Relaxed point defects in AlNiAsO5 (P-1)

Each is one defect in a periodic cell, named by the atoms that it adds and removes. Nearby atoms may have rearranged, and its site needn't be the most stable one. Unless it was free, the lattice is the bulk crystal's, which may come from another functional.

One Ni vacancy (Al16As16Ni15O80, net moment 2 μB), relaxed in r2SCAN+U:
127
Lattice="-3.9994 -7.6281 -5.7312 -2.2558 -0.5696 11.3889 -6.1299 8.7048 -16.9868" pbc="T T T"
As -8.849 1.428 -18.709
As -7.28 6.104 -18.087
O -8.921 0.463 -17.347
O -7.231 5.135 -16.7
Ni -10.498 0.088 -16.098
O -7.449 -1.093 -15.565
O -8.496 2.929 -15.541
Al -6.338 5.523 -14.978
O -7.03 7.327 -15.027
Al -8.83 -1.659 -14.433
O -9.498 0.183 -14.305
O -6.828 1.152 -14.106
Al -7.483 2.993 -13.952
O -7.856 4.975 -13.77
O -5.152 5.551 -13.434
As -9.976 1.139 -13.005
O -7.841 -1.587 -12.84
O -8.879 2.436 -12.827
As -6.239 -2.048 -12.473
O -6.388 3.112 -12.481
As -8.428 5.829 -12.406
Ni -5.831 1.234 -12.295
O -7.503 7.203 -12.14
O -10.037 0.163 -11.648
Ni -4.439 6.083 -11.59
O -6.193 -3.007 -11.081
Ni -7.874 2.878 -11.06
O -7.407 0.885 -10.994
O -8.369 4.862 -11.01
O -4.827 1.757 -10.508
Ni -11.611 -0.19 -10.404
O -5.932 5.833 -10.166
O -8.558 -1.392 -9.841
O -9.614 2.645 -9.836
As -7.455 -0.107 -9.652
Al -5.277 -2.642 -9.363
O -5.947 -0.842 -9.392
Al -7.457 5.226 -9.284
O -8.168 7.023 -9.321
O -7.162 3.369 -9.188
O -4.454 3.973 -8.882
Al -9.961 -1.981 -8.74
O -10.606 -0.092 -8.617
O -7.921 0.831 -8.309
Al -8.603 2.676 -8.255
O -6.786 -3.161 -8.147
O -8.934 4.635 -8.023
O -4.091 -2.595 -7.797
Al -5.899 3.411 -7.681
O -6.268 5.249 -7.733
O -5.29 1.601 -7.623
As -3.754 0.851 -7.332
O -8.98 -1.874 -7.151
O -9.995 2.154 -7.132
O -5.334 -5.042 -6.857
As -7.358 -2.279 -6.8
O -7.448 2.691 -6.735
O -6.422 -0.906 -6.552
Ni -6.903 0.919 -6.534
O -8.62 6.912 -6.447
O -3.797 -0.087 -5.99
O -5.066 3.791 -5.954
Ni -3.437 -2.032 -5.937
Ni -5.558 5.782 -5.891
Ni -6.832 -5.264 -5.456
O -7.294 -3.246 -5.408
O -8.495 0.569 -5.373
Ni -9.033 2.563 -5.342
O -3.748 -6.401 -4.886
O -5.963 1.422 -4.839
O -4.83 -2.371 -4.591
As -5.058 2.789 -4.569
O -7.056 5.554 -4.479
O -2.366 -1.66 -4.183
O -3.431 2.404 -4.191
As -8.552 -0.402 -3.983
O -6.116 -4.719 -3.61
Al -6.472 -2.87 -3.64
O -7.111 -1.159 -3.623
O -8.306 3.108 -3.528
O -3.434 -4.141 -3.285
O -5.605 3.677 -3.199
Al -3.771 -2.103 -3.029
O -4.379 -0.377 -2.94
O -1.759 0.61 -2.718
Al -2.44 2.463 -2.604
O -7.937 -3.481 -2.445
O -5.216 -2.86 -2.127
O -4.214 -6.509 -2.014
Al -4.928 -4.704 -2.049
Al -7.094 3.131 -1.981
O -6.419 1.338 -1.935
As -4.907 0.573 -1.688
O -2.75 -2.15 -1.463
O -3.831 1.898 -1.49
O -6.453 -5.321 -1.172
Ni -0.771 0.703 -0.926
O -7.576 -1.248 -0.803
O -4.013 -4.354 -0.314
Ni -4.506 -2.359 -0.26
O -4.984 -0.367 -0.293
O -6.199 3.52 -0.251
Ni -7.971 -5.574 0.249
O -2.34 0.348 0.319
O -4.887 -6.693 0.809
Ni -6.543 -0.728 0.947
As -3.974 -5.316 1.082
As -6.147 2.552 1.134
O -5.992 -2.617 1.151
O -3.491 -1.939 1.508
O -4.538 2.117 1.492
As -2.409 -0.628 1.675
O -7.243 -5.049 2.1
O -4.535 -4.468 2.452
Al -4.903 -2.479 2.63
O -5.532 -0.629 2.714
O -2.886 0.337 2.97
Al -3.554 2.187 3.091
O -5.351 -6.811 3.701
Al -6.054 -5.009 3.658
O -3.904 -2.421 4.226
O -4.957 1.631 4.195
Ni -1.889 0.426 4.764
O -5.143 -4.619 5.384
O -3.45 0.062 6.018
As -5.088 -5.594 6.77
As -3.54 -0.915 7.37
